Relaxed surfaces of Pt5AlSi (P4/mmm)

Miller indices refer to the conventional cell with roughly a = 3.9 Å, c = 6.9 Å. A slab's termination, or an adsorbate's site, needn't be the most stable one. Unless it was free, the lattice is the bulk crystal's, which may come from another functional.

A (112) slab (5 Al, 25 Pt and 5 Si atoms), relaxed in r2SCAN:
35
Lattice="5.5231 0 0 0 8.8497 0 0 0 23.1636" pbc="T T F"
Pt 1.358 3.12 7.223
Pt 4.165 3.12 7.223
Pt 0 5.432 7.215
Si 2.762 1.013 7.271
Al 2.762 5.463 7.421
Pt 1.397 7.814 7.43
Pt 4.126 7.814 7.43
Pt 1.375 1.235 9.235
Pt 4.148 1.235 9.235
Si 0 8.08 9.368
Pt 2.762 3.612 9.522
Al 0 3.688 9.457
Pt 1.375 6.04 9.604
Pt 4.148 6.04 9.604
Pt 1.376 8.391 11.377
Pt 4.147 8.391 11.377
Pt 0 1.956 11.582
Al 2.762 1.956 11.582
Si 2.762 6.381 11.582
Pt 1.376 4.37 11.786
Pt 4.147 4.37 11.786
Pt 2.762 0.3 13.642
Pt 1.375 6.721 13.559
Pt 4.148 6.721 13.559
Al 0 0.224 13.706
Si 0 4.681 13.795
Pt 1.375 2.676 13.928
Pt 4.148 2.676 13.928
Pt 1.397 4.948 15.733
Pt 4.126 4.948 15.733
Al 2.762 7.298 15.743
Pt 1.358 0.792 15.94
Pt 4.165 0.792 15.94
Si 2.762 2.899 15.892
Pt 0 7.329 15.948

A (113) slab (12 Al, 60 Pt and 12 Si atoms), relaxed in r2SCAN:
84
Lattice="5.5231 0 0 0 21.5822 0 0 0 24.8372" pbc="T T F"
Si 0 2.999 7.423
Pt 2.762 7.066 7.592
Pt 1.448 4.785 7.734
Pt 4.076 4.785 7.734
Pt 1.398 15.218 7.661
Pt 4.125 15.218 7.661
Al 0 6.933 8.035
Pt 0 17.417 7.998
Al 2.762 17.425 8.234
Pt 1.393 19.646 8.626
Pt 4.13 19.646 8.626
Pt 1.365 9.057 8.669
Pt 4.158 9.057 8.669
Si 2.762 0.018 8.826
Si 0 10.999 8.917
Pt 1.422 2.03 8.964
Pt 4.101 2.03 8.964
Pt 1.41 12.891 9.077
Pt 4.114 12.891 9.077
Al 2.762 4.394 9.939
Al 0 15.27 9.857
Pt 0 4.163 9.981
Pt 2.762 15.086 9.961
Pt 1.388 6.66 10.263
Pt 4.135 6.66 10.263
Pt 1.378 17.514 10.476
Pt 4.145 17.514 10.476
Si 2.762 8.755 10.577
Si 0 19.593 10.573
Pt 1.374 0.031 10.867
Pt 4.149 0.031 10.867
Pt 1.389 10.817 10.95
Pt 4.134 10.817 10.95
Pt 2.762 2.358 11.449
Pt 0 13.182 11.452
Al 2.762 13.071 11.571
Al 0 2.241 11.657
Pt 1.394 4.648 12.258
Pt 4.129 4.648 12.258
Si 0 6.625 12.299
Pt 1.377 15.484 12.295
Pt 4.146 15.484 12.295
Pt 1.385 8.6 12.542
Pt 4.139 8.6 12.542
Si 2.762 17.459 12.538
Pt 1.367 19.436 12.579
Pt 4.156 19.436 12.579
Al 2.762 0.26 13.181
Al 0 11.013 13.266
Pt 0 0.143 13.388
Pt 2.762 10.901 13.385
Pt 1.373 13.266 13.887
Pt 4.15 13.266 13.887
Pt 1.388 2.47 13.97
Pt 4.135 2.47 13.97
Si 2.762 4.49 14.264
Si 0 15.328 14.26
Pt 1.384 6.569 14.361
Pt 4.14 6.569 14.361
Pt 1.374 17.423 14.574
Pt 4.149 17.423 14.574
Pt 0 8.997 14.876
Al 0 19.689 14.898
Pt 2.762 19.92 14.856
Al 2.762 8.814 14.981
Pt 1.352 11.192 15.76
Pt 4.171 11.192 15.76
Pt 1.339 0.471 15.873
Pt 4.184 0.471 15.873
Si 2.762 13.084 15.92
Si 0 2.483 16.011
Pt 1.369 4.437 16.211
Pt 4.154 4.437 16.211
Pt 1.397 15.026 16.168
Pt 4.126 15.026 16.168
Al 0 6.659 16.603
Pt 2.762 6.666 16.839
Al 2.762 17.151 16.802
Pt 1.314 19.299 17.103
Pt 4.209 19.299 17.103
Pt 1.364 8.865 17.176
Pt 4.159 8.865 17.176
Pt 0 17.017 17.245
Si 2.762 21.084 17.414

A (001) slab (4 Al, 20 Pt and 4 Si atoms), relaxed in r2SCAN:
28
Lattice="5.5231 0 0 0 5.5231 0 0 0 28.0493" pbc="T T F"
Si 0 0 7.532
Pt 1.437 1.437 8.633
Pt 4.086 1.437 8.633
Pt 1.437 4.086 8.633
Pt 4.086 4.086 8.633
Pt 0 0 10.523
Al 2.762 0 10.591
Al 0 2.762 10.591
Pt 2.762 2.762 10.598
Pt 1.369 1.369 12.544
Pt 4.154 1.369 12.544
Pt 1.369 4.154 12.544
Pt 4.154 4.154 12.544
Si 2.762 2.762 13.989
Si 0 0 14.061
Pt 1.393 1.393 15.506
Pt 4.131 1.393 15.506
Pt 1.393 4.131 15.506
Pt 4.131 4.131 15.506
Pt 0 0 17.452
Al 2.762 0 17.458
Al 0 2.762 17.458
Pt 2.762 2.762 17.527
Pt 1.324 1.324 19.417
Pt 4.199 1.324 19.417
Pt 1.324 4.199 19.417
Pt 4.199 4.199 19.417
Si 2.762 2.762 20.517

A (111) slab (8 Al, 40 Pt and 8 Si atoms), relaxed in r2SCAN:
56
Lattice="5.5231 0 0 0 14.8915 0 0 0 24.4783" pbc="T T F"
Si 0 2.942 7.645
Pt 1.392 1.09 7.758
Pt 4.131 1.09 7.758
Pt 1.433 8.787 8.038
Pt 4.09 8.787 8.038
Pt 0 6.515 8.291
Pt 2.762 13.712 8.483
Al 0 13.804 8.513
Al 2.762 6.567 8.57
Pt 1.396 4.289 8.94
Pt 4.127 4.289 8.94
Pt 1.419 11.458 8.93
Pt 4.105 11.458 8.93
Si 2.762 2.209 9.457
Si 0 9.636 9.739
Pt 1.389 0.305 10.391
Pt 4.134 0.305 10.391
Pt 1.369 7.682 10.531
Pt 4.154 7.682 10.531
Al 0 5.434 10.908
Pt 0 12.827 10.881
Al 2.762 12.806 10.942
Pt 2.762 5.34 11.197
Pt 1.394 2.953 11.358
Pt 4.129 2.953 11.358
Pt 1.378 10.519 11.566
Pt 4.145 10.519 11.566
Si 0 1.143 12.201
Si 2.762 8.627 12.277
Pt 1.384 14.143 12.912
Pt 4.14 14.143 12.912
Pt 1.367 6.817 13.121
Pt 4.156 6.817 13.121
Pt 0 4.431 13.282
Al 0 11.855 13.536
Al 2.762 4.336 13.57
Pt 2.762 11.835 13.597
Pt 1.392 2.088 13.948
Pt 4.131 2.088 13.948
Pt 1.372 9.465 14.087
Pt 4.151 9.465 14.087
Si 2.762 0.134 14.739
Si 0 7.562 15.021
Pt 1.366 5.481 15.539
Pt 4.157 5.481 15.539
Pt 1.343 13.203 15.548
Pt 4.18 13.203 15.548
Al 0 3.203 15.909
Pt 0 10.949 15.995
Al 2.762 10.858 15.966
Pt 2.762 3.255 16.187
Pt 1.328 0.983 16.441
Pt 4.195 0.983 16.441
Pt 1.369 8.68 16.721
Pt 4.154 8.68 16.721
Si 2.762 6.828 16.833
